Relaxed point defects in Li2Si2GaInTe2Se6 (P1)

Each is one defect in a periodic cell, named by the atoms that it adds and removes. Nearby atoms may have rearranged, and its site needn't be the most stable one. Unless it was free, the lattice is the bulk crystal's, which may come from another functional.

One Se vacancy (Ga4In4Li8Se23Si8Te8, charge +2), relaxed in r2SCAN+rVV10:
55
Lattice="11.8831 0.0019 0.0007 5.6276 -0.0232 10.6562 5.9256 -11.5451 0.0006" pbc="T T T"
Li 5.956 -5.789 0.009
Si 9.035 -8.491 0.075
Si 14.919 -8.515 0.065
Li 11.858 -5.769 0.083
Si 9.046 -2.767 0.119
Si 3.129 -2.728 0.099
Se 10.295 -1.392 1.449
Te 13.578 -10.042 1.519
Se 16.221 -7.205 1.472
Se 10.206 -7.143 1.504
Se 4.332 -1.322 1.452
Te 7.752 -10.116 1.587
Te 7.651 -4.286 1.595
Te 13.68 -4.272 1.56
Ga 17.441 -9.071 2.29
Ga 11.817 -8.525 2.715
Ga 11.852 -2.785 2.702
Ga 5.937 -2.652 2.681
Se 10.497 -10.199 3.901
Se 13.2 -6.932 3.936
Se 4.599 -4.408 3.893
Se 10.484 -4.401 3.903
Se 13.203 -1.152 3.923
Se 16.3 -10.263 3.995
Se 7.301 -1.127 3.959
Li 8.908 -2.77 5.066
Li 14.721 -2.825 5.131
Li 8.908 -8.83 5.227
Li 14.715 -8.566 5.185
Si 17.786 -11.456 5.292
Si 11.871 -11.381 5.286
Si 11.858 -5.619 5.251
Si 5.636 -5.122 5.703
Se 13.05 -9.941 6.598
Se 18.94 -9.948 6.563
Se 13.076 -4.196 6.556
Se 7.276 -4.028 6.649
Te 10.538 -7.177 6.719
Te 16.638 -7.114 6.808
Te 10.618 -1.468 6.809
Te 4.644 -1.406 6.756
In 14.629 -11.422 8.036
In 20.52 -11.434 8.053
In 14.549 -5.639 8.123
In 8.732 -5.661 8.155
Se 10.104 -9.747 9.422
Se 16.08 -9.717 9.408
Se 13.165 -7.427 9.404
Se 19.113 -7.344 9.432
Se 7.308 -1.611 9.412
Se 13.229 -1.645 9.429
Se 10.201 -3.972 9.462
Se 16.084 -4.014 9.456
Li 5.627 -0.085 10.594
Li 11.571 -0.029 10.601

One Se vacancy (Ga4In4Li8Se23Si8Te8, charge -2), loosely relaxed in r2SCAN+rVV10:
55
Lattice="11.8831 0.0019 0.0007 5.6276 -0.0232 10.6562 5.9256 -11.5451 0.0006" pbc="T T T"
Li 5.902 -11.455 0.017
Si 14.708 -8.309 0.027
Li 11.925 -11.543 0.113
Si 9.104 -8.512 0.08
Si 9.033 -2.751 0.097
Si 3.158 -2.746 0.06
Se 10.428 -7.146 1.347
Se 16.239 -7.16 1.437
Te 7.656 -4.293 1.524
Te 13.616 -4.323 1.45
Se 4.312 -1.368 1.492
Se 10.302 -1.405 1.453
Te 7.727 -10.009 1.554
Te 13.661 -10.068 1.661
Ga 11.849 -8.599 2.745
Ga 5.916 -8.466 2.69
Ga 5.863 -2.781 2.713
Ga 11.851 -2.84 2.689
Se 16.474 -10.158 3.905
Se 4.495 -4.426 3.865
Se 10.48 -4.414 3.928
Se 7.224 -1.171 3.945
Se 13.218 -1.206 3.926
Se 10.427 -10.14 4.006
Se 7.294 -6.929 3.985
Se 13.136 -6.948 4.018
Li 14.763 -8.631 5.129
Li 8.83 -2.86 5.085
Li 14.765 -2.892 5.146
Si 5.961 -5.524 5.248
Si 11.835 -11.399 5.291
Si 17.817 -11.404 5.256
Li 8.851 -8.54 5.297
Si 11.773 -5.663 5.368
Se 7.171 -4.097 6.422
Se 13.07 -9.969 6.577
Se 19.03 -9.991 6.577
Se 13.078 -4.197 6.568
Te 16.602 -7.171 6.748
Te 10.61 -1.446 6.724
Te 4.656 -1.451 6.774
Te 10.442 -7.042 6.944
In 14.638 -11.449 8.041
In 14.637 -5.67 8.02
In 20.611 -11.405 8.103
In 8.073 -5.821 8.507
Se 10.087 -3.951 9.34
Se 16.129 -9.792 9.424
Se 13.262 -7.397 9.414
Se 16.075 -4.013 9.449
Se 13.226 -1.602 9.429
Se 10.035 -9.727 9.518
Se 7.291 -1.544 9.475
Li 17.694 -5.947 10.377
Li 11.466 -5.774 10.56

One Se vacancy (Ga4In4Li8Se23Si8Te8, charge +1, atomic moments summing to 0.5 μB), loosely relaxed in r2SCAN+rVV10:
55
Lattice="11.8831 0.0019 0.0007 5.6276 -0.0232 10.6562 5.9256 -11.5451 0.0006" pbc="T T T"
Li 5.957 -5.775 0.044
Li 11.856 -5.764 0.049
Si 9.02 -8.475 0.088
Si 14.914 -8.49 0.053
Si 9.053 -2.767 0.109
Si 3.13 -2.717 0.117
Se 10.296 -1.386 1.445
Te 13.575 -10.024 1.513
Se 16.203 -7.188 1.487
Se 10.209 -7.131 1.509
Se 4.341 -1.317 1.461
Te 7.738 -10.089 1.622
Te 7.662 -4.266 1.596
Te 13.654 -4.257 1.562
Ga 17.423 -9.045 2.324
Ga 11.814 -8.516 2.723
Ga 11.837 -2.777 2.717
Ga 5.904 -2.691 2.72
Se 10.499 -10.184 3.923
Se 13.19 -6.923 3.944
Se 4.592 -4.373 3.903
Se 10.467 -4.38 3.931
Se 16.288 -10.29 3.994
Se 13.216 -1.179 3.954
Se 7.306 -1.133 3.961
Li 8.854 -8.766 5.174
Li 14.735 -8.562 5.19
Li 14.752 -2.896 5.163
Li 8.818 -2.842 5.187
Si 17.792 -11.462 5.294
Si 11.881 -11.388 5.289
Si 11.847 -5.611 5.266
Si 5.988 -5.455 5.353
Se 18.949 -9.955 6.56
Se 13.048 -9.933 6.6
Se 13.049 -4.2 6.591
Te 10.505 -7.166 6.712
Te 16.605 -7.166 6.723
Se 7.126 -4.018 6.713
Te 4.65 -1.413 6.754
Te 10.611 -1.449 6.824
In 20.545 -11.428 8.043
In 14.638 -5.668 8.039
In 14.627 -11.398 8.053
In 8.693 -5.574 8.082
Se 10.109 -9.737 9.431
Se 16.071 -9.716 9.449
Se 13.185 -7.376 9.418
Se 19.131 -7.321 9.403
Se 16.088 -4.002 9.444
Se 7.312 -1.595 9.426
Se 13.239 -1.625 9.426
Se 10.19 -3.98 9.492
Li 5.632 -0.071 10.613
Li 11.569 -0.033 10.609

One Se vacancy (Ga4In4Li8Se23Si8Te8, charge -1, atomic moments summing to 0.6 μB), relaxed in r2SCAN+rVV10:
55
Lattice="11.8831 0.0019 0.0007 5.6276 -0.0232 10.6562 5.9256 -11.5451 0.0006" pbc="T T T"
Li 5.915 -11.475 0.015
Li 11.887 -11.543 0.096
Si 9.076 -8.498 0.086
Si 3.125 -2.773 0.077
Si 9.024 -2.731 0.097
Se 4.396 -7.088 1.412
Se 10.37 -7.103 1.361
Se 10.285 -1.38 1.449
Te 13.655 -9.925 1.482
Te 7.675 -4.286 1.536
Te 13.599 -4.338 1.485
Se 4.317 -1.411 1.494
Te 7.7 -9.995 1.56
Ga 5.892 -8.473 2.701
Ga 11.856 -8.52 2.709
Ga 5.889 -2.789 2.742
Ga 11.812 -2.824 2.695
Se 10.479 -10.141 3.918
Se 16.419 -10.143 3.891
Se 7.271 -1.164 3.936
Se 13.183 -1.196 3.918
Se 7.278 -6.934 3.992
Se 13.155 -6.921 4.012
Se 4.542 -4.419 3.958
Se 10.449 -4.4 3.957
Si 17.778 -11.393 5.238
Li 8.846 -8.599 5.209
Li 14.753 -8.623 5.17
Li 8.753 -2.909 5.213
Li 14.741 -2.875 5.153
Si 11.857 -11.386 5.256
Si 5.955 -5.6 5.333
Si 11.783 -5.637 5.353
Se 19.022 -9.985 6.544
Se 13.064 -9.965 6.574
Se 13.056 -4.182 6.584
Se 7.172 -4.271 6.654
Te 4.668 -1.434 6.74
Te 10.597 -1.434 6.729
Te 16.579 -7.226 6.816
Te 10.513 -7.151 6.88
In 14.62 -11.443 8.049
In 14.622 -5.667 8.019
In 20.576 -11.431 8.06
In 8.34 -6.019 8.524
Se 16.1 -9.79 9.444
Se 10.092 -9.728 9.413
Se 13.239 -7.385 9.417
Se 10.059 -4.011 9.355
Se 16.048 -3.953 9.394
Se 13.203 -1.586 9.438
Se 7.286 -1.566 9.474
Li 17.556 -5.82 10.417
Si 20.535 -8.289 10.591
Li 11.56 -5.73 10.574

One Te vacancy (Ga4In4Li8Se24Si8Te7, charge +2), loosely relaxed in r2SCAN+rVV10:
55
Lattice="11.8831 0.0019 0.0007 5.6276 -0.0232 10.6562 5.9256 -11.5451 0.0006" pbc="T T T"
Si 8.949 -8.539 0.053
Si 14.958 -8.498 0.128
Li 11.781 -5.792 0.137
Si 9.051 -2.713 0.096
Li 5.974 -5.825 0.157
Si 3.231 -2.729 0.162
Se 10.263 -1.251 1.381
Te 7.594 -10.073 1.507
Te 13.579 -10.091 1.507
Se 10.174 -7.197 1.476
Se 16.131 -7.125 1.525
Se 4.409 -1.32 1.486
Te 7.742 -4.227 1.625
Te 13.652 -4.228 1.593
Ga 11.716 -8.655 2.627
Ga 11.872 -2.582 2.57
Ga 17.704 -8.556 2.718
Ga 5.945 -2.707 2.769
Se 10.639 -4.457 3.68
Se 16.369 -10.198 3.945
Se 7.228 -6.954 3.932
Se 4.546 -4.353 3.922
Se 10.436 -10.194 4.007
Se 7.3 -1.115 4.004
Se 13.219 -1.14 3.972
Se 13.143 -7.26 4.151
Si 12.433 -5.277 4.714
Li 8.542 -8.86 5.021
Li 8.942 -2.88 4.981
Si 5.906 -5.621 5.246
Li 14.829 -2.761 5.195
Si 11.856 -11.393 5.345
Si 17.747 -11.426 5.292
Li 14.857 -8.791 5.391
Se 7.239 -4.164 6.426
Se 13.055 -4.197 6.542
Se 18.902 -10.001 6.646
Se 12.988 -9.946 6.691
Te 10.567 -1.505 6.735
Te 16.604 -7.178 6.797
Te 4.693 -1.436 6.85
In 14.594 -11.49 8.039
In 20.548 -11.428 8.07
In 14.675 -5.671 8.07
In 8.212 -5.317 8.472
Se 16.016 -9.76 9.404
Se 10.085 -9.638 9.359
Se 13.162 -7.323 9.398
Se 13.212 -1.668 9.38
Se 19.044 -7.404 9.47
Se 10.212 -4.055 9.47
Se 16.103 -3.992 9.467
Se 7.344 -1.71 9.472
Li 11.525 -11.517 10.485
Li 11.578 -0.035 10.557

One Te vacancy (Ga4In4Li8Se24Si8Te7, charge -2), relaxed in r2SCAN+rVV10:
55
Lattice="11.8831 0.0019 0.0007 5.6276 -0.0232 10.6562 5.9256 -11.5451 0.0006" pbc="T T T"
Si 3.145 -2.77 0.016
Si 9.006 -8.491 0.089
Si 14.908 -8.509 0.122
Li 11.898 -5.766 0.051
Si 9.035 -2.715 0.107
Se 4.336 -1.348 1.421
Se 10.285 -1.319 1.418
Te 7.669 -10.048 1.538
Se 10.252 -7.164 1.474
Se 16.23 -7.16 1.462
Te 13.625 -4.207 1.533
Te 13.622 -10.117 1.577
Te 7.652 -4.235 1.56
Ga 5.915 -8.511 2.727
Ga 11.887 -8.528 2.71
Ga 5.848 -2.731 2.722
Ga 11.825 -2.733 2.737
Se 13.242 -6.898 3.806
Se 16.449 -10.143 3.949
Se 4.54 -4.389 3.941
Se 10.507 -4.336 3.918
Se 10.449 -10.029 4.047
Se 7.278 -6.939 4.004
Se 7.216 -1.158 4.003
Se 13.238 -1.134 3.974
Li 14.69 -8.573 5.073
Li 8.753 -2.969 5.191
Li 14.622 -2.986 5.21
Si 11.813 -11.357 5.308
Si 17.826 -11.368 5.293
Si 11.606 -5.943 5.285
Si 5.947 -5.573 5.326
Li 8.953 -8.382 5.424
Se 12.912 -4.351 6.546
Se 13.042 -9.913 6.584
Se 19.025 -9.919 6.595
Te 16.485 -7.185 6.731
Se 7.203 -4.325 6.677
Te 10.601 -1.409 6.748
Te 4.636 -1.436 6.758
In 9.125 -6.24 7.687
In 14.625 -11.401 8.035
In 14.583 -5.612 8.009
In 20.563 -11.41 8.071
Se 10.078 -4.034 9.327
Se 10.109 -9.707 9.42
Se 16.063 -9.72 9.426
Se 13.192 -7.324 9.438
Se 7.299 -1.556 9.415
Se 13.216 -1.607 9.402
Se 19.123 -7.346 9.549
Se 16.06 -3.985 9.454
Li 17.501 -11.557 10.636
Li 11.544 -11.518 10.612
Li 11.491 -5.707 10.63

One Te vacancy (Ga4In4Li8Se24Si8Te7, charge +1, atomic moments summing to 0.5 μB), loosely relaxed in r2SCAN+rVV10:
55
Lattice="11.8831 0.0019 0.0007 5.6276 -0.0232 10.6562 5.9256 -11.5451 0.0006" pbc="T T T"
Si 8.968 -8.553 0.079
Si 14.952 -8.511 0.121
Li 11.748 -5.851 0.114
Li 5.979 -5.823 0.122
Si 3.247 -2.701 0.116
Si 9.036 -2.721 0.081
Se 10.281 -1.27 1.337
Te 13.648 -4.226 1.436
Te 7.592 -10.086 1.514
Te 13.569 -10.077 1.517
Se 10.172 -7.21 1.51
Se 16.15 -7.137 1.498
Se 4.398 -1.33 1.503
Te 7.71 -4.209 1.622
Ga 11.838 -2.644 2.559
Ga 11.766 -8.598 2.709
Ga 17.709 -8.569 2.714
Ga 5.925 -2.716 2.805
Se 10.69 -4.439 3.729
Se 16.365 -10.209 3.928
Se 7.222 -6.959 3.936
Se 13.242 -1.187 3.935
Se 10.433 -10.192 4.004
Se 4.52 -4.351 3.971
Se 7.299 -1.129 4.026
Se 13.138 -7.237 4.178
Si 12.732 -5.068 4.567
Li 8.964 -2.946 4.982
Li 8.606 -8.802 5.064
Si 17.773 -11.451 5.233
Si 11.84 -11.398 5.345
Li 14.814 -8.745 5.315
Si 5.892 -5.638 5.266
Li 14.69 -2.872 5.335
Se 7.238 -4.194 6.449
Se 18.92 -10.026 6.6
Se 12.994 -9.954 6.68
Se 12.936 -4.256 6.7
Te 10.572 -1.479 6.703
Te 16.554 -7.174 6.809
Te 4.679 -1.446 6.848
In 14.634 -11.451 8.015
In 20.546 -11.429 8.064
In 14.619 -5.649 8.066
In 8.131 -5.246 8.593
Se 10.086 -9.619 9.323
Se 16.049 -9.756 9.422
Se 13.179 -7.359 9.421
Se 10.231 -4.035 9.445
Se 7.372 -1.671 9.415
Se 13.195 -1.637 9.394
Se 19.037 -7.43 9.453
Se 16.091 -4.021 9.485
Li 11.528 -11.507 10.451
Li 11.572 -0.028 10.597

One Te vacancy (Ga4In4Li8Se24Si8Te7, charge -1, atomic moments summing to 0.6 μB), relaxed in r2SCAN+rVV10:
55
Lattice="11.8831 0.0019 0.0007 5.6276 -0.0232 10.6562 5.9256 -11.5451 0.0006" pbc="T T T"
Li 11.86 -11.527 0.032
Li 5.91 -5.716 0.006
Si 3.125 -2.811 0.036
Li 0.016 -0.015 0.009
Si 9.012 -8.491 0.075
Si 14.992 -8.478 0.052
Si 9.038 -2.733 0.119
Se 10.284 -7.109 1.387
Se 4.301 -1.391 1.438
Te 7.686 -10.035 1.55
Te 13.608 -9.983 1.548
Se 16.239 -7.141 1.465
Te 13.611 -4.3 1.531
Se 10.286 -1.369 1.464
Te 7.657 -4.249 1.574
Ga 5.901 -8.524 2.728
Ga 11.815 -8.473 2.729
Ga 11.832 -2.79 2.738
Ga 5.851 -2.743 2.726
Se 16.429 -10.157 3.941
Se 7.214 -1.112 3.941
Se 10.423 -10.058 4.008
Se 7.281 -6.949 3.998
Se 13.086 -6.903 4.038
Se 4.544 -4.4 3.956
Se 10.439 -4.339 3.965
Se 13.221 -1.173 3.966
Li 14.683 -8.614 5.119
Li 14.651 -2.957 5.209
Li 8.719 -2.849 5.15
Si 11.803 -11.362 5.289
Si 17.794 -11.407 5.281
Li 8.781 -8.575 5.334
Si 5.957 -5.587 5.316
Si 11.572 -5.735 5.44
Se 18.966 -9.982 6.636
Se 13.014 -9.937 6.598
Se 7.23 -4.295 6.647
Se 12.935 -4.256 6.64
Te 16.499 -7.181 6.737
Te 4.63 -1.439 6.745
Te 10.563 -1.423 6.749
In 9.251 -5.957 7.58
In 14.599 -5.636 8.037
In 14.591 -11.429 8.054
In 20.576 -11.429 8.092
Se 19.344 -7.311 9.308
Se 10.18 -9.768 9.441
Se 16.055 -9.746 9.425
Se 13.181 -7.347 9.417
Se 10.167 -4.002 9.36
Se 16.063 -3.972 9.432
Se 7.281 -1.619 9.422
Se 13.219 -1.585 9.456
Li 17.595 -5.833 10.516

One Li vacancy (Ga4In4Li7Se24Si8Te8, charge -1), relaxed in r2SCAN+rVV10:
55
Lattice="11.8831 0.0019 0.0007 5.6276 -0.0232 10.6562 5.9256 -11.5451 0.0006" pbc="T T T"
Li 5.923 -11.532 0.002
Li 11.875 -11.537 0.001
Si 9.031 -8.515 0.108
Si 14.977 -8.509 0.119
Si 3.103 -2.739 0.101
Si 9.036 -2.737 0.102
Se 10.273 -7.146 1.456
Se 16.228 -7.144 1.47
Te 7.674 -4.286 1.549
Te 13.612 -4.273 1.54
Se 4.338 -1.362 1.458
Se 10.275 -1.368 1.457
Te 7.67 -10.044 1.555
Te 13.592 -10.034 1.565
Ga 5.884 -2.769 2.714
Ga 11.821 -2.769 2.726
Ga 11.779 -8.558 2.773
Ga 5.919 -8.511 2.766
Se 16.419 -10.168 3.922
Se 4.53 -4.386 3.937
Se 10.483 -4.398 3.945
Se 10.423 -10.121 4.018
Se 7.286 -6.978 4.04
Se 13.188 -6.935 3.953
Se 7.256 -1.185 3.954
Se 13.187 -1.179 3.951
Li 14.733 -8.645 5.145
Si 11.828 -11.384 5.248
Li 8.785 -2.888 5.171
Li 14.749 -2.85 5.165
Si 17.808 -11.368 5.291
Si 5.924 -5.637 5.258
Si 11.85 -5.639 5.307
Se 19.056 -9.914 6.47
Se 13.065 -9.977 6.568
Se 7.099 -4.195 6.594
Se 13.068 -4.174 6.574
Te 10.542 -7.248 6.675
Te 10.599 -1.432 6.744
Te 16.523 -7.208 6.752
Te 4.654 -1.418 6.762
In 14.624 -11.432 8.043
In 20.519 -11.392 7.991
In 8.709 -5.693 7.999
In 14.616 -5.665 8.036
Se 10.105 -9.771 9.44
Se 16.072 -9.757 9.434
Se 13.215 -7.384 9.42
Se 19.175 -7.365 9.435
Se 10.124 -3.994 9.431
Se 16.067 -3.997 9.443
Se 7.286 -1.597 9.432
Se 13.231 -1.592 9.422
Li 11.557 -5.807 10.643
Li 17.504 -5.81 10.656

One Ga vacancy (Ga3In4Li8Se24Si8Te8, charge -3), relaxed in r2SCAN+rVV10:
55
Lattice="11.8831 0.0019 0.0007 5.6276 -0.0232 10.6562 5.9256 -11.5451 0.0006" pbc="T T T"
Si 14.942 -8.381 0.135
Si 3.108 -2.758 0.131
Si 9.051 -2.741 0.086
Li 5.992 -11.362 0.195
Si 9.029 -8.616 0.164
Li 5.873 -5.944 0.166
Se 10.342 -7.148 1.386
Te 13.561 -10.043 1.48
Se 16.087 -7.162 1.519
Se 4.355 -1.364 1.452
Se 10.282 -1.382 1.454
Te 7.695 -4.275 1.553
Te 13.621 -4.313 1.559
Te 7.63 -9.838 1.688
Ga 11.816 -8.55 2.688
Ga 11.844 -2.78 2.719
Ga 5.91 -2.746 2.725
Se 16.465 -10.289 3.835
Se 10.468 -10.176 3.932
Se 7.221 -6.773 3.901
Se 10.472 -4.412 3.939
Se 13.181 -6.976 3.976
Se 4.555 -4.277 4.008
Se 13.2 -1.258 4.019
Se 7.296 -1.158 3.962
Li 8.583 -8.593 4.944
Li 14.897 -8.758 4.988
Si 17.671 -11.444 5.216
Si 6.028 -5.55 5.248
Li 8.795 -2.892 5.23
Si 11.879 -11.369 5.27
Si 11.83 -5.667 5.285
Li 14.731 -2.86 5.259
Se 18.944 -10.008 6.509
Se 13.127 -9.961 6.554
Te 16.531 -7.158 6.637
Se 13.047 -4.257 6.607
Te 10.516 -7.239 6.732
Se 7.084 -4.094 6.709
Te 10.615 -1.52 6.83
Te 4.662 -1.365 6.785
In 20.543 -11.327 8.047
In 14.642 -11.466 8.064
In 14.64 -5.758 8.052
In 8.656 -5.653 8.057
Se 19.096 -7.422 9.302
Se 16.09 -9.736 9.359
Se 16.07 -4.003 9.407
Se 13.255 -1.588 9.402
Se 10.089 -9.724 9.487
Se 13.241 -7.391 9.478
Se 10.143 -4.037 9.497
Se 7.276 -1.566 9.519
Li 17.463 -11.546 10.588
Li 17.553 -5.822 10.576

One Ga vacancy (Ga3In4Li8Se24Si8Te8, charge -2, atomic moments summing to 0.6 μB), relaxed in r2SCAN+rVV10:
55
Lattice="11.8831 0.0019 0.0007 5.6276 -0.0232 10.6562 5.9256 -11.5451 0.0006" pbc="T T T"
Si 14.977 -8.406 0.142
Li 5.845 -5.85 0.107
Si 9.036 -2.758 0.085
Si 3.094 -2.738 0.12
Li 17.781 -11.394 0.156
Si 8.955 -8.528 0.192
Te 13.575 -10.029 1.515
Se 16.247 -7.261 1.503
Se 10.272 -7.12 1.451
Te 7.679 -4.288 1.547
Te 13.626 -4.313 1.537
Se 4.347 -1.369 1.464
Se 10.271 -1.401 1.459
Te 7.513 -9.863 1.774
Ga 11.806 -8.531 2.693
Ga 5.889 -2.779 2.735
Ga 11.851 -2.789 2.716
Se 16.637 -10.232 3.728
Se 10.467 -10.153 3.94
Se 7.312 -6.777 3.942
Se 10.471 -4.391 3.948
Se 7.28 -1.179 3.947
Se 13.168 -6.94 3.95
Se 4.551 -4.343 3.999
Se 13.244 -1.267 3.996
Li 14.943 -8.718 4.845
Li 8.643 -8.588 5.047
Si 17.738 -11.434 5.192
Li 8.765 -2.91 5.232
Si 11.884 -11.373 5.254
Si 6.023 -5.601 5.259
Si 11.828 -5.648 5.293
Li 14.761 -2.892 5.266
Se 18.952 -10.001 6.529
Se 13.173 -9.924 6.457
Te 16.517 -7.219 6.646
Se 13.044 -4.246 6.627
Se 7.058 -4.129 6.713
Te 10.55 -7.237 6.758
Te 10.598 -1.461 6.782
Te 4.686 -1.366 6.782
In 14.613 -11.429 8.034
In 20.54 -11.366 8.036
In 14.641 -5.76 8.045
In 8.653 -5.664 8.057
Se 19.111 -7.411 9.362
Se 16.062 -4.014 9.408
Se 13.244 -1.599 9.401
Se 16.002 -9.773 9.501
Se 10.085 -9.744 9.454
Se 13.176 -7.381 9.47
Se 10.119 -3.988 9.453
Se 7.27 -1.522 9.516
Li 17.517 -5.823 10.606
Li 11.567 -0.033 10.636

One Si vacancy (Ga4In4Li8Se24Si7Te8, charge -4), loosely relaxed in r2SCAN+rVV10:
55
Lattice="11.8831 0.0019 0.0007 5.6276 -0.0232 10.6562 5.9256 -11.5451 0.0006" pbc="T T T"
Si 9.003 -8.6 0.13
Si 15.036 -8.471 0.113
Si 3.055 -2.801 0.109
Si 9.013 -2.661 0.064
Li 17.818 -11.537 0.227
Se 10.298 -7.191 1.435
Se 4.35 -7.027 1.383
Se 4.341 -1.416 1.419
Te 13.612 -10.028 1.49
Te 13.606 -4.409 1.477
Te 7.65 -4.242 1.502
Se 10.28 -1.458 1.515
Te 7.627 -9.979 1.705
Ga 11.852 -8.568 2.725
Ga 5.876 -2.756 2.745
Ga 11.981 -2.783 2.789
Ga 17.569 -8.507 2.859
Se 10.484 -10.185 3.919
Se 7.239 -6.843 3.926
Se 10.482 -4.478 3.881
Se 16.415 -10.039 4.035
Se 13.223 -7.001 4.02
Se 4.507 -4.356 3.992
Se 7.274 -1.192 3.973
Se 13.128 -1.228 3.982
Li 8.733 -8.645 5.143
Li 14.663 -2.747 5.113
Li 14.753 -8.744 5.215
Li 8.935 -2.849 5.235
Si 11.849 -11.411 5.301
Si 5.924 -5.605 5.294
Si 11.846 -5.637 5.266
Se 19.036 -9.862 6.482
Te 10.643 -1.248 6.485
Se 7.148 -4.18 6.597
Se 13.034 -4.191 6.579
Se 13.033 -10.05 6.665
Te 10.58 -7.228 6.737
Te 16.594 -7.231 6.801
Te 4.608 -1.384 6.782
In 20.526 -11.15 7.914
In 14.626 -5.672 8.009
In 8.75 -0.168 7.962
In 8.691 -5.681 8.06
Se 13.288 -1.52 9.324
Se 15.978 -9.82 9.41
Se 19.171 -7.409 9.419
Se 10.13 -3.96 9.4
Se 16.038 -3.996 9.449
Se 13.239 -7.36 9.459
Se 10.219 -9.776 9.569
Se 7.199 -1.604 9.565
Li 11.567 -0.033 10.539
Li 11.569 -5.757 10.592
Li 17.477 -5.841 10.589

One Si vacancy (Ga4In4Li8Se24Si7Te8, charge -3, atomic moments summing to 0.6 μB), relaxed in r2SCAN+rVV10:
55
Lattice="11.8831 0.0019 0.0007 5.6276 -0.0232 10.6562 5.9256 -11.5451 0.0006" pbc="T T T"
Li 5.891 -5.778 0.015
Si 8.993 -2.674 0.045
Si 15.042 -8.512 0.145
Si 3.085 -2.801 0.073
Li 11.909 -0.034 0.106
Si 8.974 -8.59 0.159
Se 4.34 -1.429 1.426
Te 13.591 -10.047 1.514
Se 10.27 -7.191 1.47
Se 16.253 -7.17 1.516
Te 13.619 -4.388 1.46
Te 7.639 -4.24 1.51
Se 10.285 -1.451 1.461
Te 7.644 -10.089 1.693
Ga 11.85 -8.554 2.743
Ga 11.964 -2.78 2.747
Ga 5.869 -2.771 2.756
Ga 17.636 -8.677 2.953
Se 10.483 -10.183 3.92
Se 7.214 -6.925 3.946
Se 10.479 -4.443 3.888
Se 13.119 -1.212 3.945
Se 16.221 -10.195 4.04
Se 13.23 -6.969 4.001
Se 4.502 -4.385 3.984
Se 7.261 -1.193 3.979
Li 14.672 -2.745 5.079
Li 8.827 -8.611 5.154
Li 8.952 -2.789 5.215
Si 11.834 -11.411 5.304
Li 14.714 -8.687 5.275
Si 5.918 -5.621 5.294
Si 11.855 -5.61 5.259
Te 10.751 -0.965 6.246
Se 19.102 -9.711 6.531
Se 7.172 -4.205 6.58
Se 13.05 -4.161 6.555
Se 13.009 -10.037 6.672
Te 10.617 -7.2 6.747
Te 16.572 -7.202 6.833
Te 4.585 -1.388 6.776
In 20.506 -11.162 7.906
In 8.804 -0.093 7.92
In 14.58 -5.666 8.031
In 8.695 -5.708 8.066
Se 13.254 -1.503 9.33
Se 10.167 -3.962 9.368
Se 16.024 -3.994 9.43
Se 10.207 -9.784 9.548
Se 15.982 -9.809 9.456
Se 13.205 -7.369 9.48
Se 19.194 -7.387 9.492
Se 7.275 -1.615 9.459
Li 17.45 -5.834 10.615
Li 11.558 -0.031 10.599

One In vacancy (Ga4In3Li8Se24Si8Te8, charge -3), relaxed in r2SCAN+rVV10:
55
Lattice="11.8831 0.0019 0.0007 5.6276 -0.0232 10.6562 5.9256 -11.5451 0.0006" pbc="T T T"
Si 15.041 -8.476 0.045
Li 5.946 -5.785 0.041
Si 8.977 -2.727 0.021
Si 9.021 -8.56 0.098
Li 11.868 -5.752 0.134
Si 3.123 -2.711 0.088
Se 10.285 -1.399 1.41
Se 4.41 -1.345 1.397
Te 7.593 -10.084 1.487
Te 13.606 -9.996 1.49
Se 10.237 -7.193 1.481
Se 16.209 -7.098 1.518
Te 7.678 -4.276 1.582
Te 13.655 -4.22 1.581
Ga 11.816 -8.588 2.729
Ga 5.863 -8.542 2.717
Ga 5.892 -2.762 2.733
Ga 11.835 -2.704 2.722
Se 16.414 -10.21 3.873
Se 13.181 -6.944 3.948
Se 10.498 -4.399 3.917
Se 7.242 -1.135 3.913
Se 10.469 -10.15 3.972
Se 7.264 -6.994 4.009
Se 4.518 -4.351 4.013
Se 13.189 -1.18 4.01
Li 14.781 -8.665 5.067
Li 8.737 -2.866 5.078
Si 17.82 -11.32 5.348
Si 5.917 -5.641 5.288
Si 11.854 -5.627 5.29
Si 11.797 -11.461 5.352
Li 8.689 -8.838 5.356
Li 14.821 -2.688 5.387
Se 13.128 -9.954 6.493
Se 7.109 -4.189 6.582
Se 13.064 -4.21 6.613
Te 16.536 -7.249 6.747
Te 10.514 -1.459 6.664
Se 19.016 -10.173 6.751
Te 10.59 -7.217 6.783
Te 4.517 -1.111 6.94
In 14.605 -11.446 8.003
In 14.663 -5.677 8.066
In 8.683 -5.65 8.062
Se 9.946 -9.694 9.295
Se 13.461 -1.556 9.271
Se 16.066 -9.796 9.436
Se 13.222 -7.394 9.429
Se 10.162 -3.979 9.437
Se 7.279 -1.605 9.416
Se 19.138 -7.237 9.523
Se 16.102 -4.087 9.517
Li 23.207 -11.481 10.412
Li 11.785 -0.146 10.475
